Relaxed crystal structures

BiHg2TaF6 (C2/m), relaxed in r2SCAN+rVV10:
{"group": "C2/m", "cell": {"a": 15.551, "b": 8.985, "c": 5.568, "beta": 98.24}, "sites": [["Bi", "2a", 0, 0, 0], ["Bi", "2d", 0, 0.5, 0.5], ["Hg", "4g", 0, 0.3336, 0], ["Hg", "4h", 0, 0.1615, 0.5], ["Ta", "4i", 0.2568, 0, 0.2152], ["F", "4i", 0.1889, 0, 0.909], ["F", "4i", 0.3477, 0, 0.5099], ["F", "8j", 0.1707, 0.3484, 0.8881], ["F", "8j", 0.1905, 0.1455, 0.3515]]}

Hg3TaF6 (C2/m), relaxed in r2SCAN+rVV10:
{"group": "C2/m", "cell": {"a": 5.094, "b": 8.693, "c": 7.573, "beta": 102.11}, "sites": [["Hg", "2a", 0, 0, 0], ["Hg", "4g", 0, 0.3321, 0], ["Ta", "2d", 0, 0.5, 0.5], ["F", "4i", 0.2453, 0, 0.6524], ["F", "8j", 0.1989, 0.3469, 0.6527]]}

Bi2Hg3TaF12 (P-1), relaxed in r2SCAN+rVV10:
{"group": "P-1", "cell": {"a": 4.462, "b": 5.858, "c": 13.556, "alpha": 84.91, "beta": 90.01, "gamma": 116.87}, "sites": [["Ta", "1a", 0, 0, 0], ["F", "2i", 0.2269, -0.0166, 0.1182], ["F", "2i", -0.1031, 0.2463, 0.0536], ["F", "2i", 0.6023, 0.7252, 0.062], ["Bi", "2i", 0.688, 0.4019, 0.2194], ["F", "2i", 0.1871, 0.3971, 0.2489], ["F", "2i", 0.5211, 0.1017, 0.3271], ["F", "2i", 0.8321, 0.6593, 0.3234], ["Hg", "1b", 0, 0, 0.5], ["Hg", "2i", 0.3342, 0.6687, 0.4745]]}

Bi2Hg2TaO4F4 (P21/c), relaxed in r2SCAN+rVV10:
{"group": "P2_1/c", "cell": {"a": 13.472, "b": 5.267, "c": 5.536, "beta": 96.08}, "sites": [["Ta", "2a", 0, 0, 0], ["O", "4e", -0.0401, 0.2216, 0.2613], ["O", "4e", 0.1388, 0.1258, 0.026], ["Bi", "4e", 0.2113, 0.4831, 0.1939], ["F", "4e", 0.3095, 0.2022, 0.3783], ["F", "4e", 0.3138, 0.7009, 0.475], ["Hg", "4e", 0.5368, 0.4584, 0.2571]]}

Bi2Hg4TaO4F4 (P-1), relaxed in r2SCAN+rVV10:
{"group": "P-1", "cell": {"a": 16.359, "b": 5.315, "c": 5.613, "alpha": 90, "beta": 96.43, "gamma": 89.37}, "sites": [["Ta", "1a", 0, 0, 0], ["Ta", "1g", 0, 0.5, 0.5], ["O", "2i", -0.0329, 0.2318, 0.252], ["O", "2i", -0.0331, 0.2711, 0.7522], ["O", "2i", 0.1135, 0.1239, 0.0228], ["O", "2i", 0.1136, 0.3687, 0.5225], ["Bi", "2i", 0.171, 0.4813, 0.1975], ["Bi", "2i", 0.1737, 0.0125, 0.6991], ["F", "2i", 0.2542, 0.1992, 0.3738], ["F", "2i", 0.2547, 0.2894, 0.8757], ["F", "2i", 0.2535, 0.6949, 0.4741], ["F", "2i", 0.2561, 0.7947, 0.98], ["Hg", "2i", 0.402, 0.5031, 0.4718], ["Hg", "2i", 0.4018, 0.5027, 0.9708], ["Hg", "2i", 0.3855, 0.0011, 0.2152], ["Hg", "2i", 0.4218, 0.0026, 0.7268]]}

BiHg2TaO3F3 (Pc), relaxed in r2SCAN+rVV10:
{"group": "Pc", "cell": {"a": 10.542, "b": 5.114, "c": 5.619, "beta": 91.27}, "sites": [["Ta", "2a", 0.008, 0.7547, 0], ["O", "2a", -0.0522, 1.0089, 0.2105], ["O", "2a", 0.0707, 0.4956, 0.7264], ["O", "2a", 0.1762, 0.8937, -0.0533], ["F", "2a", -0.1514, 0.567, 0.9429], ["Bi", "2a", 0.2716, 0.242, 0.1152], ["F", "2a", 0.3927, 0.9404, 0.2699], ["F", "2a", 0.4074, 0.4419, 0.3851], ["Hg", "2a", 0.6977, 0.1763, 1.1308], ["Hg", "2a", 0.5926, 0.3185, 0.6456]]}

Bi2Hg4TaF12 (P1), relaxed in r2SCAN+rVV10:
{"group": "P1", "cell": {"a": 6.524, "b": 4.778, "c": 22.681, "alpha": 81.06, "beta": 100.83, "gamma": 93.6}, "sites": [["Bi", "1a", 0.355, 0.035, 0], ["Bi", "1a", 0.8578, 0.4436, 0.0159], ["Bi", "1a", 0.7462, 0.8527, 0.1696], ["Bi", "1a", 0.2539, 0.4207, 0.1714], ["F", "1a", 0.4881, 0.6264, 0.0004], ["F", "1a", 0.0369, 0.8627, 0.0161], ["F", "1a", 0.0571, 0.3825, 0.9541], ["F", "1a", 0.6266, 0.1993, 0.9488], ["F", "1a", 0.2273, 0.9556, 0.9132], ["F", "1a", 0.1631, 0.3295, 0.0748], ["F", "1a", 0.7315, 0.0386, 0.0697], ["F", "1a", 0.8657, 0.4893, 0.1318], ["F", "1a", 0.4324, 0.7309, 0.1118], ["F", "1a", 0.5141, 0.1946, 0.1619], ["F", "1a", 0.1152, -0.0399, 0.1718], ["F", "1a", 0.5429, 0.6029, 0.2298], ["Ta", "1a", 1.0405, 0.2472, 0.3244], ["F", "1a", 1.0081, 0.581, 0.2638], ["F", "1a", 0.8305, 0.0778, 0.2677], ["F", "1a", 0.2483, 0.1515, 0.2812], ["F", "1a", 1.0638, -0.1044, 0.3757], ["F", "1a", 0.2612, 0.4098, 0.3762], ["F", "1a", 0.8404, 0.3627, 0.3648], ["Hg", "1a", 0.888, 0.7504, 0.4917], ["Hg", "1a", 0.3895, 0.7505, 0.4933], ["Hg", "1a", 0.1477, 0.2411, 0.5075], ["Hg", "1a", 0.6292, 0.2601, 0.4761], ["Ta", "1a", 0.7295, 0.2197, 0.6561], ["F", "1a", 0.8985, 0.1007, 0.6048], ["F", "1a", 0.6911, 0.5669, 0.6013], ["F", "1a", 0.4861, 1.0679, 0.6088], ["F", "1a", 0.7648, 0.8737, 0.7106], ["F", "1a", 0.9749, 0.3743, 0.701], ["F", "1a", 0.56, 0.3438, 0.706], ["Hg", "1a", 1.0781, 0.649, 0.8154], ["Hg", "1a", 0.5853, 0.649, 0.8284], ["Hg", "1a", 0.3244, 0.1635, 0.8036], ["Hg", "1a", 0.8459, 0.1409, 0.8429]]}

Bi2Hg4TaF12 (P1), relaxed in r2SCAN:
{"group": "P1", "cell": {"a": 6.615, "b": 4.895, "c": 23.109, "alpha": 80.09, "beta": 101.69, "gamma": 94.88}, "sites": [["Bi", "1a", 0.355, 0.035, 0], ["Bi", "1a", 0.8529, 0.4522, 0.0167], ["Bi", "1a", 0.7513, 0.8434, 0.168], ["Bi", "1a", 0.2628, 0.4003, 0.1697], ["F", "1a", 0.4778, 0.6511, -0.0036], ["F", "1a", 0.0446, 0.853, 0.0156], ["F", "1a", 0.0336, 0.3873, 0.9552], ["F", "1a", 0.6162, 0.2218, 0.9504], ["F", "1a", 0.2195, 0.9937, 0.9127], ["F", "1a", 0.1512, 0.3264, 0.0743], ["F", "1a", 0.7362, 0.0423, 0.0691], ["F", "1a", 0.8676, 0.4965, 0.1336], ["F", "1a", 0.4442, 0.7104, 0.1102], ["F", "1a", 0.5033, 0.1663, 0.1594], ["F", "1a", 0.1139, -0.034, 0.1727], ["F", "1a", 0.5586, 0.5722, 0.2262], ["Ta", "1a", 0.041, 0.2442, 0.3218], ["F", "1a", 0.0038, 0.5764, 0.2632], ["F", "1a", 0.8364, 0.0703, 0.266], ["F", "1a", 0.2479, 0.1685, 0.2791], ["F", "1a", 0.0713, -0.1025, 0.3726], ["F", "1a", 0.2589, 0.4055, 0.3739], ["F", "1a", 0.8443, 0.3408, 0.3623], ["Hg", "1a", 0.8928, 0.7562, 0.4897], ["Hg", "1a", 0.3944, 0.7552, 0.4916], ["Hg", "1a", 0.1519, 0.2468, 0.504], ["Hg", "1a", 0.6348, 0.2645, 0.4762], ["Ta", "1a", 0.742, 0.2418, 0.6545], ["F", "1a", 0.9104, 0.1391, 0.6044], ["F", "1a", 0.7053, 0.5872, 0.6015], ["F", "1a", 0.5026, 0.0932, 0.606], ["F", "1a", 0.7763, 0.8962, 0.7072], ["F", "1a", 0.9828, 0.3908, 0.7016], ["F", "1a", 0.5721, 0.3466, 0.7036], ["Hg", "1a", 0.1065, 0.713, 0.8129], ["Hg", "1a", 0.6141, 0.7167, 0.8244], ["Hg", "1a", 0.352, 0.226, 0.8063], ["Hg", "1a", 0.8688, 0.2101, 0.8389]]}

Bi2Hg4TaO3F7 (Pc), relaxed in r2SCAN+rVV10:
{"group": "Pc", "cell": {"a": 18.332, "b": 5.197, "c": 5.663, "beta": 99.88}, "sites": [["Ta", "2a", 0.0045, 0.755, 0.0026], ["O", "2a", -0.0295, 0.0046, 0.1959], ["O", "2a", 0.0402, 0.4967, 0.7405], ["O", "2a", 0.1021, 0.8895, -0.0068], ["F", "2a", -0.0888, 0.5747, 0.8924], ["Bi", "2a", 0.1558, 0.2434, 0.1869], ["F", "2a", 0.228, 0.9481, 0.3761], ["F", "2a", 0.2324, 0.447, 0.4881], ["Hg", "2a", 0.3413, 0.2579, 0.7576], ["Hg", "2a", 0.3969, 0.242, 0.2874], ["F", "2a", 0.511, 0.0637, 0.1516], ["F", "2a", 0.512, 0.5656, 0.0303], ["Bi", "2a", 0.5815, 0.2473, 0.8764], ["F", "2a", 0.6515, 0.9335, 0.1063], ["F", "2a", 0.6536, 0.4383, 0.2289], ["Hg", "2a", 0.7654, 0.3158, 0.5287], ["Hg", "2a", 0.8228, 0.1799, 0.0424]]}

Bi2Hg4TaO2F8 (Pc), relaxed in r2SCAN+rVV10:
{"group": "Pc", "cell": {"a": 19.024, "b": 5.534, "c": 5.547, "beta": 101.09}, "sites": [["Ta", "2a", 0.0158, 0.7295, -0.0384], ["F", "2a", -0.0107, -0.0005, 0.1843], ["O", "2a", 0.0362, 0.4976, 0.7245], ["O", "2a", 0.1072, 0.8735, -0.0066], ["F", "2a", -0.0851, 0.6855, 0.8759], ["Bi", "2a", 0.1715, 0.2242, 0.1886], ["F", "2a", 0.2343, 0.9574, 0.405], ["F", "2a", 0.2238, 0.4563, 0.4873], ["Hg", "2a", 0.3698, 0.3347, 0.7852], ["Hg", "2a", 0.3932, 0.1676, 0.3018], ["F", "2a", 0.506, 0.0508, 0.142], ["F", "2a", 0.509, 0.5639, 0.0297], ["Bi", "2a", 0.576, 0.2511, 0.8716], ["F", "2a", 0.6428, 0.9395, 0.1231], ["F", "2a", 0.6436, 0.4471, 0.2352], ["Hg", "2a", 0.7655, 0.3731, 0.5481], ["Hg", "2a", 0.7775, 0.1256, 0.0422]]}

Bi2Hg4TaF12 (P1), relaxed in r2SCAN+rVV10:
{"group": "P1", "cell": {"a": 6.509, "b": 4.753, "c": 32.913, "alpha": 86.19, "beta": 88.15, "gamma": 91.74}, "sites": [["Bi", "1a", 0.355, 0.035, 0], ["Bi", "1a", 0.8577, 0.4373, 0.0105], ["Bi", "1a", 0.5956, 0.9018, 0.1137], ["Bi", "1a", 0.1018, 0.4793, 0.116], ["Bi", "1a", 0.3076, 0.9241, 0.2231], ["Bi", "1a", 0.7958, 0.3457, 0.2221], ["F", "1a", 0.5235, 0.6238, 0.0073], ["F", "1a", 0.0052, 0.8745, 0.0065], ["F", "1a", 0.1332, 0.358, 0.9683], ["F", "1a", 0.6528, 0.1815, 0.9657], ["F", "1a", 0.3117, 0.8753, 0.9435], ["F", "1a", 0.1262, 0.333, 0.0516], ["F", "1a", 0.6582, 0.1056, 0.0512], ["F", "1a", 0.8104, 0.5969, 0.0772], ["F", "1a", 0.3077, 0.8164, 0.0768], ["F", "1a", 0.4334, 0.3244, 0.1156], ["F", "1a", 0.9342, 0.0503, 0.1196], ["F", "1a", 0.7892, 0.5392, 0.1586], ["F", "1a", 0.2871, 0.8019, 0.1577], ["F", "1a", 0.1311, 0.2949, 0.1895], ["F", "1a", 0.6022, 0.0606, 0.1838], ["F", "1a", 0.4892, 0.5332, 0.2211], ["F", "1a", 0.9491, 0.793, 0.2229], ["F", "1a", 0.5636, 0.0603, 0.2627], ["Ta", "1a", 0.0583, 0.3957, 0.3253], ["F", "1a", 0.0721, 0.1409, 0.2814], ["F", "1a", 0.2438, 0.6309, 0.2897], ["F", "1a", 0.8291, 0.5409, 0.2964], ["F", "1a", 0.0593, 0.6842, 0.3617], ["F", "1a", 0.8659, 0.1749, 0.3586], ["F", "1a", 0.2785, 0.2152, 0.3507], ["Hg", "1a", 0.2922, 0.7538, 0.4384], ["Hg", "1a", 0.7906, 0.752, 0.4393], ["Hg", "1a", 0.0396, 0.2463, 0.4495], ["Hg", "1a", 0.5431, 0.2603, 0.4264], ["Ta", "1a", 0.5276, 0.1313, 0.5489], ["F", "1a", 0.3272, 0.3056, 0.5153], ["F", "1a", 0.5354, 0.8347, 0.5126], ["F", "1a", 0.7436, 0.3223, 0.5163], ["F", "1a", 0.7291, 0.9573, 0.582], ["F", "1a", 0.5192, 0.4284, 0.5849], ["F", "1a", 0.311, 0.94, 0.5811], ["Hg", "1a", 0.7669, 0.5014, 0.6604], ["Hg", "1a", 0.2672, 0.5013, 0.6602], ["Hg", "1a", 0.0187, 0.0054, 0.6496], ["Hg", "1a", 0.5151, -0.0045, 0.6712], ["Ta", "1a", 0.9898, 0.0363, 0.771], ["F", "1a", 0.1992, 0.8878, 0.7373], ["F", "1a", -0.0072, 0.3636, 0.734], ["F", "1a", 0.7826, 0.8737, 0.7391], ["F", "1a", 0.7813, 0.1891, 0.8041], ["F", "1a", 0.9832, 0.7104, 0.808], ["F", "1a", 0.1995, 0.1998, 0.8018], ["Hg", "1a", 0.2261, 0.5228, 0.8792], ["Hg", "1a", 0.7227, 0.5254, 0.8855], ["Hg", "1a", 0.4802, 0.0309, 0.87], ["Hg", "1a", 0.9746, 0.0214, 0.8954]]}

Bi2Hg4TaF12 (P1), relaxed in r2SCAN+rVV10:
{"group": "P1", "cell": {"a": 6.487, "b": 4.771, "c": 43.764, "alpha": 92.01, "beta": 86.54, "gamma": 91.64}, "sites": [["Bi", "1a", 0.355, 0.035, 0], ["Bi", "1a", 0.856, 0.4455, 0.0077], ["Bi", "1a", 0.5889, 0.9847, 0.0858], ["Bi", "1a", 0.0917, 0.5638, 0.0865], ["Bi", "1a", 0.2879, 0.0952, 0.167], ["Bi", "1a", 0.7847, 0.5182, 0.1676], ["Bi", "1a", 0.5297, 0.0433, 0.2485], ["Bi", "1a", 0.0412, 0.6212, 0.2481], ["F", "1a", 0.5247, 0.6305, 0.0052], ["F", "1a", 0.0056, 0.8796, 0.005], ["F", "1a", 0.1382, 0.3327, 0.9757], ["F", "1a", 0.6579, 0.1598, 0.9739], ["F", "1a", 0.3196, 0.834, 0.9575], ["F", "1a", 0.1256, 0.3751, 0.038], ["F", "1a", 0.6538, 0.1443, 0.0383], ["F", "1a", 0.799, 0.6505, 0.0578], ["F", "1a", 0.303, 0.8739, 0.0578], ["F", "1a", 0.4211, 0.4059, 0.0877], ["F", "1a", 0.9245, 0.1375, 0.088], ["F", "1a", 0.778, 0.6729, 0.1196], ["F", "1a", 0.2719, 0.9035, 0.1196], ["F", "1a", 0.0959, 0.4031, 0.1392], ["F", "1a", 0.6012, 0.1825, 0.1384], ["F", "1a", 0.4526, 0.6672, 0.1682], ["F", "1a", 0.9522, 0.9411, 0.1704], ["F", "1a", 0.0782, 0.4406, 0.2002], ["F", "1a", 0.581, 0.1822, 0.1994], ["F", "1a", 0.7234, 0.6845, 0.223], ["F", "1a", 0.2491, 0.9176, 0.219], ["F", "1a", 0.3501, 0.4362, 0.247], ["F", "1a", 0.8846, 0.1761, 0.2486], ["F", "1a", 0.252, 0.898, 0.2783], ["Ta", "1a", 0.7294, 0.5456, 0.3253], ["F", "1a", 0.7355, 0.8089, 0.2921], ["F", "1a", 0.5617, 0.3181, 0.2984], ["F", "1a", 0.9741, 0.4101, 0.3035], ["F", "1a", 0.7122, 0.2487, 0.3524], ["F", "1a", 0.906, 0.7584, 0.3502], ["F", "1a", 0.496, 0.7191, 0.3442], ["Hg", "1a", 0.4396, 0.175, 0.4107], ["Hg", "1a", 0.9404, 0.1757, 0.4114], ["Hg", "1a", 0.687, 0.6785, 0.4179], ["Hg", "1a", 0.1936, 0.6718, 0.4028], ["Ta", "1a", 0.1521, 0.7883, 0.4939], ["F", "1a", 0.3694, 0.6239, 0.4685], ["F", "1a", 0.1615, 0.0943, 0.4668], ["F", "1a", 0.9517, 0.6073, 0.4691], ["F", "1a", 0.934, 0.953, 0.5188], ["F", "1a", 0.1434, 0.4823, 0.5207], ["F", "1a", 0.3537, 0.9699, 0.5182], ["Hg", "1a", 0.8592, 0.3989, 0.5778], ["Hg", "1a", 0.3593, 0.3989, 0.5776], ["Hg", "1a", 0.6122, 0.8978, 0.5704], ["Hg", "1a", 0.1063, 0.9022, 0.585], ["Ta", "1a", 0.5846, 0.8361, 0.6612], ["F", "1a", 0.3868, 0.9854, 0.6361], ["F", "1a", 0.5975, 0.5144, 0.6341], ["F", "1a", 0.8051, 1.0034, 0.6367], ["F", "1a", 0.7825, 0.6865, 0.6863], ["F", "1a", 0.5718, 0.1579, 0.6883], ["F", "1a", 0.3641, 0.6687, 0.6857], ["Hg", "1a", 0.8097, 0.2776, 0.745], ["Hg", "1a", 0.3099, 0.2772, 0.7447], ["Hg", "1a", 0.0627, 0.7739, 0.7373], ["Hg", "1a", 0.5568, 0.7786, 0.7524], ["Ta", "1a", 0.0172, 0.8824, 0.8281], ["F", "1a", 0.2315, 0.7115, 0.8027], ["F", "1a", 0.0247, 0.1841, 0.8005], ["F", "1a", 0.8132, 0.6995, 0.8042], ["F", "1a", 0.8039, 0.0572, 0.8532], ["F", "1a", 0.0062, 0.5822, 0.8558], ["F", "1a", 0.2235, 0.0653, 0.8514], ["Hg", "1a", 0.2384, 0.449, 0.9097], ["Hg", "1a", 0.735, 0.4601, 0.9139], ["Hg", "1a", 0.4938, 0.9541, 0.9026], ["Hg", "1a", 0.9835, 0.961, 0.9217]]}
